Relaxed surfaces of Rh2Bi (Pnma)

Miller indices refer to the conventional cell with roughly a = 5.8 Å, b = 4.3 Å, c = 8.1 Å. A slab's termination, or an adsorbate's site, needn't be the most stable one. Unless it was free, the lattice is the bulk crystal's, which may come from another functional.

A (001) slab (4 Bi and 8 Rh atoms), relaxed in RPBE:
12
Lattice="4.3401 0 0 0 5.9748 0 0 0 21.619" pbc="T T F"
Bi 3.255 4.963 7.36
Rh 3.255 2.06 7.52
Rh 1.085 0.51 8.552
Rh 1.085 3.518 8.696
Bi 3.255 1.868 10.112
Rh 3.255 5.093 10.135
Rh 1.085 0.882 11.484
Bi 1.085 4.107 11.507
Rh 3.255 2.457 12.923
Rh 3.255 5.465 13.067
Rh 1.085 3.915 14.099
Bi 1.085 1.012 14.259

A (001) slab with OH added as an adsorbate (8 Bi, 1 H, 1 O and 16 Rh atoms), relaxed in RPBE with the first 12 atoms held:
26
Lattice="4.3401 5.9748 0 -4.3401 5.9748 0 0 0 21.619" pbc="T T F"
Bi -1.085 4.963 6.11
Bi 3.255 4.963 6.11
Rh -1.085 2.06 6.27
Rh -1.085 8.034 6.27
Rh -3.255 6.484 7.302
Rh 1.085 6.484 7.302
Rh 1.085 3.518 7.446
Rh 1.085 9.492 7.446
Bi -1.085 1.868 8.862
Rh -1.085 5.093 8.885
Rh 3.255 5.093 8.885
Bi -1.085 7.843 8.862
Rh -3.268 6.846 10.235
Rh 1.097 6.848 10.235
Bi 1.054 4.104 10.35
Bi 1.117 10.078 10.352
Rh -1.086 8.403 11.528
Rh -1.084 2.572 11.672
Rh 3.254 5.58 11.734
Rh -1.084 5.491 11.878
Rh 1.413 3.864 13.003
Bi -3.263 6.983 12.988
Bi 1.093 6.985 12.988
Rh 0.751 9.84 13.006
O -1.088 9.815 14.197
H 3.252 4.704 14.645

A (001) slab (8 Bi and 16 Rh atoms), relaxed in RPBE with the first 12 atoms held:
24
Lattice="4.3401 5.9748 0 -4.3401 5.9748 0 0 0 21.619" pbc="T T F"
Bi -1.085 4.963 6.11
Bi 3.255 4.963 6.11
Rh -1.085 2.06 6.27
Rh -1.085 8.034 6.27
Rh -3.255 6.484 7.302
Rh 1.085 6.484 7.302
Rh 1.085 3.518 7.446
Rh 1.085 9.492 7.446
Bi -1.085 1.868 8.862
Rh -1.085 5.093 8.885
Rh 3.255 5.093 8.885
Bi -1.085 7.843 8.862
Rh -3.255 6.873 10.246
Rh 1.085 6.872 10.245
Bi 1.083 4.116 10.259
Bi 1.086 10.092 10.258
Rh -1.086 2.468 11.671
Rh -1.084 8.436 11.686
Rh -1.085 5.477 11.82
Rh 3.255 5.467 11.823
Rh 1.093 3.913 12.855
Rh 1.079 9.89 12.854
Bi -3.259 6.977 13.017
Bi 1.089 6.979 13.016

A (001) slab with O2H added as an adsorbate (8 Bi, 1 H, 2 O and 16 Rh atoms), relaxed in RPBE with the first 12 atoms held:
27
Lattice="4.3401 5.9748 0 -4.3401 5.9748 0 0 0 21.619" pbc="T T F"
Bi -1.085 4.963 6.11
Bi 3.255 4.963 6.11
Rh -1.085 2.06 6.27
Rh -1.085 8.034 6.27
Rh -3.255 6.484 7.302
Rh 1.085 6.484 7.302
Rh 1.085 3.518 7.446
Rh 1.085 9.492 7.446
Bi -1.085 1.868 8.862
Rh -1.085 5.093 8.885
Rh 3.255 5.093 8.885
Bi -1.085 7.843 8.862
Rh -3.261 6.837 10.24
Rh 1.091 6.837 10.24
Bi 1.05 4.091 10.351
Bi 1.12 10.065 10.351
Rh -1.085 8.397 11.556
Rh -1.085 2.574 11.672
Rh 3.255 5.575 11.715
Rh -1.085 5.487 11.881
Rh 1.42 3.895 13.028
Bi -3.284 6.98 12.989
Bi 1.114 6.98 12.989
Rh 0.75 9.869 13.028
O -1.085 10.075 14.095
H -1.085 8.445 15.165
O -1.085 9.386 15.434
